Relaxed structures from a DFT study of these cases:
- HfCl4 adsorbed on a full inhibitor layer of CF3COOH (bound by CF3COOH + OH* → C2O2F3* + H2O; 3.4 per nm²) on amorphous SiO2 with 4.1 OH per nm²
- the reaction O-H* + HfCl4 → O-HfCl3* + HCl at a full inhibitor layer of CF3COOH (bound by CF3COOH + OH* → C2O2F3* + H2O; 3.4 per nm²) on amorphous SiO2 with 4.1 OH per nm²
- the reaction [C2F3O2]* + HfCl4 → Cl* + [C2F3O2]HfCl3 at a full inhibitor layer of CF3COOH (bound by CF3COOH + OH* → C2O2F3* + H2O; 3.4 per nm²) on amorphous SiO2 with 4.1 OH per nm²
- HfCl4 adsorbed on a full inhibitor layer of CF3COOH (bound by CF3COOH + OH* → C2O2F3* + H2O; 3.4 per nm²), less one molecule per cell, on amorphous SiO2 with 4.1 OH per nm²
- the reaction O-H* + HfCl4 → O-HfCl3* + HCl at a full inhibitor layer of CF3COOH (bound by CF3COOH + OH* → C2O2F3* + H2O; 3.4 per nm²), less one molecule per cell, on amorphous SiO2 with 4.1 OH per nm²
- the reaction [C2F3O2]* + HfCl4 → Cl* + [C2F3O2]HfCl3 at a full inhibitor layer of CF3COOH (bound by CF3COOH + OH* → C2O2F3* + H2O; 3.4 per nm²), less one molecule per cell, on amorphous SiO2 with 4.1 OH per nm²

They can include metastable forms and reference structures, such as a clean host or a free molecule. Learned potentials proposed many of the starting structures, and made any amorphous part.

A slab (C10F15H7O65Si29), relaxed in r2SCAN+rVV10 with the first 34 atoms held:
126
Lattice="12.0481 0 0 -0.1842 12.0409 0 0 0 27.5" pbc="T T F"
H 6.495 8.504 6
H 1.397 2.37 6.221
H 5.891 4.253 6.189
H 11.44 11.547 6.235
O 0.269 11.591 6.618
O 0.771 2.226 6.933
O 8.161 3.645 7.092
H 10.633 4.226 7.212
Si 6.606 3.958 7.436
Si 6.571 8.685 7.449
Si 0.771 0.764 7.654
O 7.192 10.182 7.743
H 2.94 4.14 7.884
Si 9.444 3.98 8.027
O 5.941 2.668 8.148
O 7.549 7.546 8.092
O 5.076 8.57 8.086
O 2.237 0.405 8.21
O 6.488 5.182 8.481
O 9.145 0.083 8.704
O 11.695 0.874 8.784
O 9.067 5.368 8.81
O 3.884 10.753 8.875
O 9.703 2.679 8.951
Si 7.654 6.183 8.968
Si 7.948 10.878 9
Si 3.326 0.06 9.347
Si 10.2 1.178 9.301
Si 4.285 9.267 9.312
O 8.806 9.659 9.647
O 2.968 8.441 9.835
O 6.863 11.426 10.101
O 5.329 9.28 10.562
O 2.308 11.819 10.685
Si 3.003 4.302 9.332
O 3.009 5.897 9.467
O 4.47 1.164 9.656
Si 5.352 2.518 9.656
O 4.37 3.745 9.986
O 1.789 3.613 10.16
O 7.343 6.444 10.529
Si 2.857 7.027 10.581
O 6.536 2.637 10.764
O 10.333 1.102 10.903
Si 9.193 9.494 11.218
O 1.413 6.792 11.295
O 10.672 10.045 11.465
O 11.736 3.273 11.582
O 4.137 7.037 11.588
Si 1.308 3.316 11.682
O 9.036 7.98 11.738
Si 7.098 11.499 11.708
O 9.036 3.182 11.754
Si 10.446 2.367 11.918
Si 4.999 8.389 11.93
Si 7.591 2.464 11.972
Si 7.719 7.063 11.969
Si 1.998 0.298 12.13
O 7.923 0.886 12.065
O 8.156 10.364 12.093
O 1.988 1.935 12.216
O 0.29 11.877 12.291
O 6.435 7.91 12.518
O 1.707 4.579 12.658
O 5.843 11.333 12.723
Si 1.184 6.123 12.756
Si 11.419 10.654 12.761
O 4.041 9.245 12.909
O 8.149 5.917 13.02
O 2.742 11.585 13.217
O 0.288 9.422 13.265
O 10.695 1.82 13.41
O 7.027 2.859 13.445
O 11.715 6.079 13.38
O 1.889 7.205 13.751
O 10.317 11.26 13.812
Si 3.352 10.28 13.96
Si 1.122 8.541 14.332
Si 10.193 0.69 14.426
Si 5.841 11.437 14.359
Si 8.606 5.544 14.515
O 9.078 4.009 14.619
O 6.121 0.908 14.844
O 8.665 1.05 14.795
Si 7.331 1.976 14.786
Si 11.392 6.518 14.925
O 2.286 9.49 14.888
O 7.123 10.507 14.851
F 9.098 8.97 14.974
O 4.509 10.792 14.95
H 9.893 3.807 15.118
O 9.813 6.445 15.12
O -0.026 7.951 15.327
O 0.715 11.977 15.313
O 7.238 5.936 15.373
O 11.649 3.405 15.496
F 2.713 4.577 15.602
O 10.938 0.762 15.905
C 0.401 4.218 15.87
O 0.211 5.52 15.944
C 0.131 0.364 16.13
F 2.078 2.561 16.066
C 7.621 10.48 16.086
O 7.115 2.836 16.17
C 8.815 9.502 16.167
C 1.839 3.846 16.306
F 5.797 7.976 16.404
F 9.899 10.142 16.613
C 7.176 6.063 16.699
F 4.812 6.08 16.781
F 8.543 8.51 17.021
O 7.254 11.111 17.029
C 5.885 6.818 17.09
O 9.084 2.73 17.286
C 7.901 2.86 17.264
O 7.98 5.66 17.484
C 0.478 0.489 17.63
F 2.017 4.095 17.6
F 1.763 0.234 17.831
F 0.201 1.719 18.081
F 5.991 3.826 18.348
F 11.615 11.651 18.33
F 5.871 7.088 18.383
C 7.034 3.007 18.536
F 6.551 1.793 18.841
F 7.756 3.449 19.552

A slab (C10Cl4F15H7HfO65Si29), relaxed in r2SCAN+rVV10 with the first 34 atoms held:
131
Lattice="12.0481 0 0 -0.1842 12.0409 0 0 0 27.5" pbc="T T F"
H 6.495 8.504 6
H 1.397 2.37 6.221
H 5.891 4.253 6.189
H 11.44 11.547 6.235
O 0.269 11.591 6.618
O 0.771 2.226 6.933
O 8.161 3.645 7.092
H 10.633 4.226 7.212
Si 6.606 3.958 7.436
Si 6.571 8.685 7.449
Si 0.771 0.764 7.654
O 7.192 10.182 7.743
H 2.94 4.14 7.884
Si 9.444 3.98 8.027
O 5.941 2.668 8.148
O 7.549 7.546 8.092
O 5.076 8.57 8.086
O 2.237 0.405 8.21
O 6.488 5.182 8.481
O 9.145 0.083 8.704
O 11.695 0.874 8.784
O 9.067 5.368 8.81
O 3.884 10.753 8.875
O 9.703 2.679 8.951
Si 7.654 6.183 8.968
Si 7.948 10.878 9
Si 3.326 0.06 9.347
Si 10.2 1.178 9.301
Si 4.285 9.267 9.312
O 8.806 9.659 9.647
O 2.968 8.441 9.835
O 6.863 11.426 10.101
O 5.329 9.28 10.562
O 2.308 11.819 10.685
Si 3.006 4.305 9.327
O 3.037 5.9 9.459
O 4.476 1.159 9.657
Si 5.351 2.517 9.659
O 4.365 3.739 9.989
O 1.781 3.627 10.141
O 7.29 6.469 10.508
Si 2.863 7.024 10.574
O 6.52 2.641 10.788
O 10.319 1.096 10.904
Si 9.198 9.472 11.218
O 1.415 6.79 11.267
O 11.715 3.283 11.537
O 10.682 9.994 11.491
O 4.131 7.043 11.595
O 9.027 3.187 11.748
Si 1.286 3.317 11.656
O 9 7.959 11.738
Si 7.111 11.487 11.715
Si 10.439 2.376 11.901
Si 7.657 7.075 11.947
Si 4.974 8.407 11.931
Si 7.589 2.467 11.985
Si 1.984 0.295 12.125
O 7.905 0.885 12.082
O 8.186 10.369 12.095
O 1.947 1.926 12.173
O 0.285 11.845 12.293
O 6.412 7.953 12.528
O 1.675 4.575 12.637
Si 1.167 6.122 12.724
Si 11.43 10.619 12.782
O 5.9 11.271 12.778
O 4.012 9.268 12.895
O 7.973 5.873 12.974
O 2.726 11.599 13.229
O 11.681 6.136 13.285
O 0.29 9.388 13.296
O 10.699 1.842 13.396
O 7.093 2.858 13.487
O 1.898 7.17 13.735
F 3.972 3.148 13.794
O 10.339 11.249 13.838
Si 3.333 10.287 13.965
Si 1.139 8.493 14.345
Si 10.254 0.696 14.422
Si 5.856 11.417 14.407
Si 8.514 5.679 14.469
F 3.737 5.142 14.619
O 9.079 4.187 14.663
O 6.148 0.909 14.842
O 8.728 1.027 14.84
Si 7.384 1.938 14.799
Si 11.266 6.543 14.814
O 9.677 6.745 14.83
C 3.838 3.839 14.921
O 2.302 9.45 14.894
O 4.495 10.796 14.956
O 7.116 10.535 15.071
O 1.828 2.568 15.311
O 0 7.865 15.329
O 0.73 11.764 15.302
O 7.198 6.081 15.42
H 9.511 3.944 15.502
F 4.95 3.674 15.649
C 2.602 3.38 15.733
O 11.117 0.911 15.826
C 0.273 0.402 16.053
Cl 11.785 5.005 16.063
O 7.279 2.747 16.238
F 8.734 8.748 16.151
C 7.292 10.637 16.396
C 7.314 6.177 16.741
F 5.884 8.068 16.797
F 9.609 10.631 16.776
O 2.547 3.988 16.896
C 8.519 9.844 16.88
O 9.357 2.977 17.096
F 4.975 6.114 17.069
C 8.166 2.914 17.215
O 6.638 11.293 17.15
C 6.064 6.853 17.345
O 8.241 5.795 17.395
C 0.752 0.703 17.487
F 2.077 0.63 17.563
Cl 2.076 7.382 17.837
F 0.362 1.907 17.912
F 8.376 9.49 18.148
F 0.043 11.819 18.306
Hf 2.038 5.143 18.398
F 6.369 3.808 18.488
C 7.448 3.017 18.579
F 6.177 6.986 18.652
F 7.04 1.796 18.943
F 8.26 3.497 19.504
Cl 0.076 4.634 19.486
Cl 3.67 4.818 19.975

A slab (C8ClF12H7O63Si29), relaxed in r2SCAN+rVV10 with the first 34 atoms held:
120
Lattice="12.0481 0 0 -0.1842 12.0409 0 0 0 27.5" pbc="T T F"
H 6.495 8.504 6
H 1.397 2.37 6.221
H 5.891 4.253 6.189
H 11.44 11.547 6.235
O 0.269 11.591 6.618
O 0.771 2.226 6.933
O 8.161 3.645 7.092
H 10.633 4.226 7.212
Si 6.606 3.958 7.436
Si 6.571 8.685 7.449
Si 0.771 0.764 7.654
O 7.192 10.182 7.743
H 2.94 4.14 7.884
Si 9.444 3.98 8.027
O 5.941 2.668 8.148
O 7.549 7.546 8.092
O 5.076 8.57 8.086
O 2.237 0.405 8.21
O 6.488 5.182 8.481
O 9.145 0.083 8.704
O 11.695 0.874 8.784
O 9.067 5.368 8.81
O 3.884 10.753 8.875
O 9.703 2.679 8.951
Si 7.654 6.183 8.968
Si 7.948 10.878 9
Si 3.326 0.06 9.347
Si 10.2 1.178 9.301
Si 4.285 9.267 9.312
O 8.806 9.659 9.647
O 2.968 8.441 9.835
O 6.863 11.426 10.101
O 5.329 9.28 10.562
O 2.308 11.819 10.685
Si 3.005 4.297 9.328
O 3.012 5.892 9.46
O 4.471 1.163 9.659
Si 5.35 2.519 9.653
O 4.373 3.747 9.988
O 1.797 3.588 10.144
O 7.304 6.459 10.513
Si 2.856 7.022 10.572
O 6.537 2.64 10.758
O 10.327 1.103 10.906
Si 9.197 9.482 11.221
O 1.411 6.787 11.275
O 10.673 10.016 11.52
O 11.737 3.279 11.555
O 4.137 7.033 11.579
O 9.034 3.192 11.744
Si 1.31 3.308 11.668
O 9.009 7.967 11.733
Si 7.106 11.492 11.712
Si 10.446 2.384 11.902
Si 4.982 8.393 11.927
Si 7.59 2.475 11.965
Si 7.678 7.069 11.951
Si 1.989 0.28 12.135
O 7.897 0.892 12.084
O 8.181 10.375 12.097
O 1.961 1.916 12.216
O 0.294 11.827 12.323
O 6.419 7.935 12.523
O 1.727 4.571 12.628
Si 1.192 6.111 12.737
Si 11.403 10.632 12.826
O 5.881 11.262 12.752
O 4.015 9.239 12.903
O 8.039 5.883 12.981
O 2.74 11.575 13.224
O 11.723 6.086 13.334
O 10.688 1.864 13.405
O 7.047 2.895 13.438
O 0.212 9.387 13.392
O 1.92 7.191 13.718
O 10.322 11.295 13.877
Si 3.339 10.265 13.968
Si 10.197 0.747 14.442
Si 1.128 8.475 14.373
Si 5.842 11.426 14.379
Si 8.531 5.687 14.495
O 9.008 4.165 14.73
O 6.093 0.929 14.769
O 8.67 1.103 14.837
Si 7.305 1.987 14.764
Si 11.329 6.446 14.887
O 9.738 6.682 14.896
O 2.28 9.465 14.899
O 7.126 10.579 15.035
O 4.506 10.774 14.952
O 0.961 0.092 15.324
O 7.191 6.158 15.373
O 0.065 7.78 15.393
H 9.435 3.948 15.579
O 11.008 0.975 15.875
F 8.771 8.807 16.011
C 0.212 0.604 16.107
Cl 11.859 4.908 16.099
O 7.055 2.828 16.166
C 7.355 10.705 16.348
F 5.895 8.24 16.644
C 7.208 6.272 16.698
F 4.841 6.349 16.787
C 8.546 9.847 16.815
F 9.652 10.616 16.817
O 6.771 11.421 17.106
C 7.856 2.969 17.225
O 9.053 2.967 17.215
C 5.936 7.003 17.184
O 8.069 5.874 17.428
C 0.603 0.919 17.568
F 1.863 0.575 17.796
F 0.462 2.229 17.808
F 8.344 9.399 18.046
F 6 3.972 18.326
F 11.857 0.246 18.406
C 7.019 3.122 18.516
F 5.927 7.115 18.499
F 6.511 1.929 18.841
F 7.769 3.56 19.511

A molecule (C2Cl3F3HfO2), relaxed in r2SCAN+rVV10:
11
C2Cl3F3HfO2
O -1.584 -1.979 -0.956
C -0.848 -1.13 -0.564
O -1.093 -0.235 0.38
C 0.579 -0.996 -1.158
F 1.189 0.14 -0.666
F 1.34 -2.026 -0.812
F 0.556 -0.888 -2.475
Hf -0.199 1.303 1.23
Cl -1.748 1.997 2.78
Cl 1.681 0.721 2.429
Cl 0.129 3.093 -0.187

A slab (C8Cl4F12H8HfO64Si29), relaxed in r2SCAN+rVV10 with the first 34 atoms held:
126
Lattice="12.0481 0 0 -0.1842 12.0409 0 0 0 27.5" pbc="T T F"
H 6.495 8.504 6
H 1.397 2.37 6.221
H 5.891 4.253 6.189
H 11.44 11.547 6.235
O 0.269 11.591 6.618
O 0.771 2.226 6.933
O 8.161 3.645 7.092
H 10.633 4.226 7.212
Si 6.606 3.958 7.436
Si 6.571 8.685 7.449
Si 0.771 0.764 7.654
O 7.192 10.182 7.743
H 2.94 4.14 7.884
Si 9.444 3.98 8.027
O 5.941 2.668 8.148
O 7.549 7.546 8.092
O 5.076 8.57 8.086
O 2.237 0.405 8.21
O 6.488 5.182 8.481
O 9.145 0.083 8.704
O 11.695 0.874 8.784
O 9.067 5.368 8.81
O 3.884 10.753 8.875
O 9.703 2.679 8.951
Si 7.654 6.183 8.968
Si 7.948 10.878 9
Si 3.326 0.06 9.347
Si 10.2 1.178 9.301
Si 4.285 9.267 9.312
O 8.806 9.659 9.647
O 2.968 8.441 9.835
O 6.863 11.426 10.101
O 5.329 9.28 10.562
O 2.308 11.819 10.685
Si 3.008 4.303 9.327
O 3.022 5.898 9.462
O 4.475 1.161 9.658
Si 5.352 2.518 9.657
O 4.374 3.746 9.988
O 1.794 3.598 10.136
O 7.298 6.461 10.515
Si 2.842 7.023 10.578
O 6.537 2.636 10.769
O 10.337 1.117 10.909
Si 9.202 9.475 11.213
O 1.397 6.766 11.275
O 11.732 3.304 11.55
O 10.687 9.993 11.475
O 4.124 7.041 11.589
Si 1.306 3.326 11.661
O 9.003 7.965 11.735
Si 7.113 11.491 11.711
O 9.035 3.188 11.771
Si 10.459 2.391 11.918
Si 7.662 7.083 11.948
Si 4.964 8.403 11.928
Si 7.595 2.46 11.975
Si 1.987 0.297 12.125
O 7.928 0.882 12.063
O 8.182 10.361 12.103
O 1.95 1.929 12.201
O 0.297 11.822 12.28
O 6.405 7.943 12.532
O 1.732 4.578 12.624
Si 1.203 6.116 12.763
Si 11.407 10.63 12.778
O 5.909 11.285 12.774
O 4.01 9.269 12.89
O 8.009 5.914 13.003
O 2.741 11.608 13.214
O 10.745 1.876 13.423
O 11.74 6.067 13.397
O 0.187 9.391 13.389
O 7.036 2.838 13.458
O 1.93 7.256 13.668
O 10.289 11.313 13.76
Si 3.333 10.297 13.957
Si 10.233 0.73 14.423
Si 1.136 8.506 14.363
Si 5.878 11.365 14.414
Si 8.594 5.66 14.469
O 9.191 4.179 14.59
H 7.927 10.348 14.686
O 8.709 1.097 14.796
Si 7.33 1.937 14.782
O 6.159 0.85 14.888
Si 11.302 6.518 14.907
O 9.705 6.746 14.908
O 2.274 9.504 14.886
O 4.494 10.796 14.936
O 7.055 10.43 15.107
O 0.942 -0.001 15.236
O 0.109 7.793 15.406
H 9.484 3.873 15.476
O 7.256 5.775 15.483
O 1.712 5.078 15.602
F 4.432 7.158 15.698
O 10.993 0.783 15.896
O 11.557 5.302 16.025
C 0.144 0.251 16.097
O 7.136 2.844 16.15
C 6.684 6.752 16.127
C 0.746 4.863 16.276
F 4.93 5.149 16.347
Cl 9.669 9.681 16.278
O 7.192 7.825 16.367
C 5.214 6.435 16.516
C 7.95 3.167 17.137
O 9.145 3.292 17.072
F -0.001 2.936 17.398
Hf 7.525 9.851 17.408
C 0.779 4.016 17.563
C 0.275 11.98 17.579
Cl 5.196 9.911 17.713
F 0.533 10.673 17.685
F 2.015 3.618 17.824
F 4.975 6.777 17.769
F 1.555 0.612 17.945
Cl 8.048 0.06 18.003
F 11.512 0.252 18.396
C 7.187 3.536 18.43
F 7.035 4.884 18.419
F 5.987 2.982 18.494
F 0.315 4.718 18.596
Cl 8.14 8.682 19.31
F 7.893 3.206 19.496

A slab (C8Cl4F12H8HfO64Si29), relaxed in r2SCAN+rVV10 with the first 34 atoms held:
126
Lattice="12.0481 0 0 -0.1842 12.0409 0 0 0 27.5" pbc="T T F"
H 6.495 8.504 6
H 1.397 2.37 6.221
H 5.891 4.253 6.189
H 11.44 11.547 6.235
O 0.269 11.591 6.618
O 0.771 2.226 6.933
O 8.161 3.645 7.092
H 10.633 4.226 7.212
Si 6.606 3.958 7.436
Si 6.571 8.685 7.449
Si 0.771 0.764 7.654
O 7.192 10.182 7.743
H 2.94 4.14 7.884
Si 9.444 3.98 8.027
O 5.941 2.668 8.148
O 7.549 7.546 8.092
O 5.076 8.57 8.086
O 2.237 0.405 8.21
O 6.488 5.182 8.481
O 9.145 0.083 8.704
O 11.695 0.874 8.784
O 9.067 5.368 8.81
O 3.884 10.753 8.875
O 9.703 2.679 8.951
Si 7.654 6.183 8.968
Si 7.948 10.878 9
Si 3.326 0.06 9.347
Si 10.2 1.178 9.301
Si 4.285 9.267 9.312
O 8.806 9.659 9.647
O 2.968 8.441 9.835
O 6.863 11.426 10.101
O 5.329 9.28 10.562
O 2.308 11.819 10.685
Si 3.009 4.302 9.326
O 3.028 5.898 9.456
O 4.475 1.16 9.658
Si 5.353 2.517 9.656
O 4.374 3.744 9.989
O 1.794 3.599 10.135
O 7.304 6.457 10.517
Si 2.846 7.02 10.573
O 6.54 2.636 10.766
O 10.339 1.119 10.909
Si 9.198 9.476 11.214
O 1.402 6.759 11.269
O 10.682 9.997 11.473
O 11.736 3.304 11.557
O 4.129 7.039 11.584
Si 1.311 3.325 11.661
O 9.006 7.965 11.737
Si 7.11 11.494 11.71
O 9.037 3.19 11.77
Si 10.461 2.392 11.92
Si 4.969 8.399 11.928
Si 7.596 2.463 11.972
Si 7.669 7.077 11.951
Si 1.987 0.296 12.125
O 7.929 0.884 12.061
O 8.175 10.36 12.105
O 1.953 1.927 12.201
O 0.298 11.819 12.284
O 6.411 7.942 12.53
O 1.747 4.576 12.622
Si 1.214 6.114 12.759
Si 11.402 10.63 12.776
O 5.899 11.298 12.768
O 4.02 9.261 12.9
O 8.02 5.914 13.011
O 2.743 11.602 13.209
O 10.74 1.877 13.426
O 11.752 6.058 13.393
O 0.174 9.39 13.396
O 7.034 2.844 13.453
O 1.933 7.264 13.657
O 10.287 11.315 13.757
Si 3.331 10.293 13.956
Si 10.222 0.729 14.422
Si 1.132 8.504 14.36
Si 5.861 11.383 14.408
Si 8.602 5.639 14.477
F 4.74 6.173 14.547
O 9.191 4.155 14.596
H 7.907 10.347 14.676
O 8.696 1.092 14.791
Si 7.324 1.946 14.779
O 6.144 0.866 14.883
Si 11.318 6.498 14.906
O 9.723 6.713 14.915
O 2.265 9.51 14.884
O 4.486 10.801 14.939
O 7.038 10.449 15.099
O 0.965 0.102 15.241
O 0.118 7.778 15.406
H 9.483 3.852 15.484
O 7.281 5.767 15.495
O 1.749 5.086 15.568
C 5.037 6.395 15.84
O 10.971 0.762 15.901
C 6.543 6.765 15.909
O 11.596 5.274 16.013
C 0.144 0.281 16.098
O 7.136 2.845 16.152
C 0.791 4.843 16.243
Cl 9.606 9.578 16.179
F 4.278 7.376 16.292
O 6.948 7.843 16.27
F 4.8 5.284 16.529
C 7.953 3.14 17.149
O 9.148 3.271 17.081
F 0.046 2.898 17.342
Hf 7.495 9.83 17.36
C 0.847 3.965 17.51
F 0.432 10.626 17.632
C 0.257 11.952 17.57
F 2.082 3.543 17.727
Cl 5.192 10.016 17.779
F 1.573 0.502 17.959
Cl 7.974 12.037 18.001
F 11.513 0.254 18.398
F 6.934 4.787 18.444
F 6.03 2.814 18.531
C 7.185 3.459 18.452
F 0.42 4.65 18.57
Cl 8.114 8.553 19.191
F 7.929 3.176 19.507

A slab (C8Cl4F12H8HfO64Si29), relaxed in r2SCAN+rVV10 with the first 34 atoms held:
126
Lattice="12.0481 0 0 -0.1842 12.0409 0 0 0 27.5" pbc="T T F"
H 6.495 8.504 6
H 1.397 2.37 6.221
H 5.891 4.253 6.189
H 11.44 11.547 6.235
O 0.269 11.591 6.618
O 0.771 2.226 6.933
O 8.161 3.645 7.092
H 10.633 4.226 7.212
Si 6.606 3.958 7.436
Si 6.571 8.685 7.449
Si 0.771 0.764 7.654
O 7.192 10.182 7.743
H 2.94 4.14 7.884
Si 9.444 3.98 8.027
O 5.941 2.668 8.148
O 7.549 7.546 8.092
O 5.076 8.57 8.086
O 2.237 0.405 8.21
O 6.488 5.182 8.481
O 9.145 0.083 8.704
O 11.695 0.874 8.784
O 9.067 5.368 8.81
O 3.884 10.753 8.875
O 9.703 2.679 8.951
Si 7.654 6.183 8.968
Si 7.948 10.878 9
Si 3.326 0.06 9.347
Si 10.2 1.178 9.301
Si 4.285 9.267 9.312
O 8.806 9.659 9.647
O 2.968 8.441 9.835
O 6.863 11.426 10.101
O 5.329 9.28 10.562
O 2.308 11.819 10.685
Si 3.008 4.303 9.327
O 3.023 5.899 9.461
O 4.476 1.16 9.658
Si 5.353 2.518 9.657
O 4.373 3.744 9.989
O 1.792 3.6 10.137
O 7.297 6.462 10.515
Si 2.844 7.022 10.578
O 6.536 2.637 10.772
O 10.337 1.116 10.909
Si 9.202 9.474 11.213
O 1.399 6.765 11.275
O 10.688 9.992 11.474
O 11.732 3.303 11.551
O 4.126 7.041 11.588
Si 1.306 3.325 11.662
O 9.004 7.964 11.738
Si 7.113 11.491 11.711
O 9.036 3.189 11.771
Si 10.459 2.39 11.92
Si 7.662 7.082 11.949
Si 4.964 8.404 11.929
Si 7.596 2.461 11.976
Si 1.988 0.297 12.126
O 7.928 0.882 12.061
O 8.183 10.361 12.104
O 1.952 1.93 12.203
O 0.298 11.822 12.281
O 6.405 7.944 12.533
O 1.732 4.577 12.628
Si 1.203 6.116 12.763
Si 11.409 10.628 12.776
O 5.909 11.286 12.775
O 4.009 9.269 12.89
O 8.004 5.911 13.005
O 2.742 11.609 13.215
O 10.746 1.873 13.423
O 11.739 6.068 13.393
O 0.191 9.389 13.386
O 7.04 2.837 13.461
O 1.932 7.253 13.669
O 10.294 11.309 13.763
Si 3.333 10.297 13.958
Si 10.236 0.726 14.425
Si 1.138 8.504 14.362
Si 5.878 11.367 14.416
Si 8.593 5.657 14.469
O 9.199 4.179 14.584
H 7.927 10.35 14.692
O 8.71 1.087 14.796
Si 7.335 1.934 14.784
O 6.158 0.852 14.89
Si 11.3 6.517 14.903
O 9.703 6.746 14.905
O 2.274 9.503 14.887
O 4.493 10.798 14.936
O 7.053 10.43 15.11
O 0.956 0.021 15.243
O 0.108 7.792 15.404
H 9.507 3.877 15.464
O 7.26 5.763 15.489
O 1.712 5.073 15.617
F 4.422 7.151 15.714
O 10.996 0.783 15.897
O 11.554 5.302 16.021
C 0.152 0.263 16.102
C 6.679 6.742 16.122
O 7.152 2.838 16.154
C 0.742 4.867 16.288
F 4.926 5.136 16.341
O 7.18 7.822 16.347
Cl 9.663 9.675 16.272
C 5.212 6.42 16.519
C 7.972 3.142 17.144
O 9.166 3.27 17.073
F 0.021 2.928 17.404
Hf 7.518 9.843 17.403
C 0.763 4.034 17.585
C 0.278 11.99 17.586
Cl 5.189 9.899 17.716
F 0.518 10.679 17.694
F 4.982 6.752 17.777
F 2 3.675 17.889
Cl 8.046 0.047 18.013
F 1.568 0.606 17.952
F 11.519 0.277 18.403
C 7.212 3.482 18.446
F 6.997 4.822 18.434
F 6.038 2.875 18.53
F 0.244 4.729 18.597
Cl 8.139 8.66 19.294
F 7.946 3.189 19.504

A slab (C8F12H8O64Si29), relaxed in r2SCAN+rVV10 with the first 34 atoms held:
121
Lattice="12.0481 0 0 -0.1842 12.0409 0 0 0 27.5" pbc="T T F"
H 6.495 8.504 6
H 1.397 2.37 6.221
H 5.891 4.253 6.189
H 11.44 11.547 6.235
O 0.269 11.591 6.618
O 0.771 2.226 6.933
O 8.161 3.645 7.092
H 10.633 4.226 7.212
Si 6.606 3.958 7.436
Si 6.571 8.685 7.449
Si 0.771 0.764 7.654
O 7.192 10.182 7.743
H 2.94 4.14 7.884
Si 9.444 3.98 8.027
O 5.941 2.668 8.148
O 7.549 7.546 8.092
O 5.076 8.57 8.086
O 2.237 0.405 8.21
O 6.488 5.182 8.481
O 9.145 0.083 8.704
O 11.695 0.874 8.784
O 9.067 5.368 8.81
O 3.884 10.753 8.875
O 9.703 2.679 8.951
Si 7.654 6.183 8.968
Si 7.948 10.878 9
Si 3.326 0.06 9.347
Si 10.2 1.178 9.301
Si 4.285 9.267 9.312
O 8.806 9.659 9.647
O 2.968 8.441 9.835
O 6.863 11.426 10.101
O 5.329 9.28 10.562
O 2.308 11.819 10.685
Si 3.005 4.298 9.33
O 3.003 5.893 9.462
O 4.472 1.164 9.657
Si 5.354 2.518 9.657
O 4.376 3.748 9.988
O 1.796 3.591 10.149
O 7.317 6.454 10.519
Si 2.846 7.021 10.578
O 6.542 2.632 10.768
O 10.34 1.104 10.908
Si 9.201 9.49 11.214
O 1.41 6.774 11.298
O 10.685 10.021 11.478
O 11.744 3.278 11.585
O 4.138 7.029 11.574
Si 1.319 3.312 11.677
O 9.025 7.974 11.73
Si 7.094 11.485 11.715
O 9.045 3.174 11.772
Si 10.463 2.367 11.928
Si 7.688 7.089 11.946
Si 4.976 8.393 11.92
Si 7.599 2.455 11.974
Si 2.017 0.288 12.142
O 7.918 0.875 12.087
O 8.176 10.367 12.089
O 1.977 1.921 12.213
O 0.327 11.812 12.333
O 6.418 7.939 12.514
O 1.741 4.573 12.636
O 5.854 11.291 12.733
Si 1.221 6.112 12.779
Si 11.417 10.619 12.787
O 4.01 9.231 12.898
O 8.048 5.936 13.014
O 2.788 11.6 13.224
O 10.73 1.817 13.423
O 11.756 6.072 13.417
O 0.201 9.365 13.37
O 7.053 2.859 13.458
O 1.947 7.246 13.698
O 10.334 11.256 13.843
Si 3.38 10.285 13.964
Si 10.209 0.691 14.439
Si 1.154 8.51 14.362
Si 5.939 11.331 14.391
F 4.617 5.718 14.478
Si 8.615 5.658 14.484
O 9.261 4.193 14.582
O 6.156 0.836 14.846
Si 7.317 1.929 14.765
O 8.718 1.135 14.854
Si 11.316 6.529 14.92
O 2.272 9.534 14.887
O 9.72 6.757 14.951
O 7.239 10.584 14.962
O 4.564 10.72 14.953
H 7.194 9.629 15.106
O 1.064 0.51 15.24
O 0.108 7.822 15.415
H 9.506 3.871 15.473
O 7.286 5.706 15.496
O 6.671 7.873 15.496
O 1.745 5.066 15.579
C 6.416 6.706 15.575
C 4.966 6.179 15.691
O 10.975 0.727 15.92
O 11.601 5.32 16.047
F 4.137 7.157 16.033
C 0.214 0.456 16.083
O 7.079 2.827 16.144
C 0.784 4.857 16.261
F 4.863 5.185 16.571
C 7.862 3.217 17.124
O 9.06 3.348 17.096
F -0.001 2.942 17.4
C 0.833 3.988 17.534
F 0.372 10.645 17.455
C 0.348 11.991 17.508
F 2.058 3.53 17.74
F 1.727 0.379 17.899
F 11.672 0.314 18.409
F 5.841 3.099 18.409
C 7.077 3.584 18.407
F 7.014 4.923 18.499
F 0.446 4.697 18.597
F 7.725 3.122 19.474
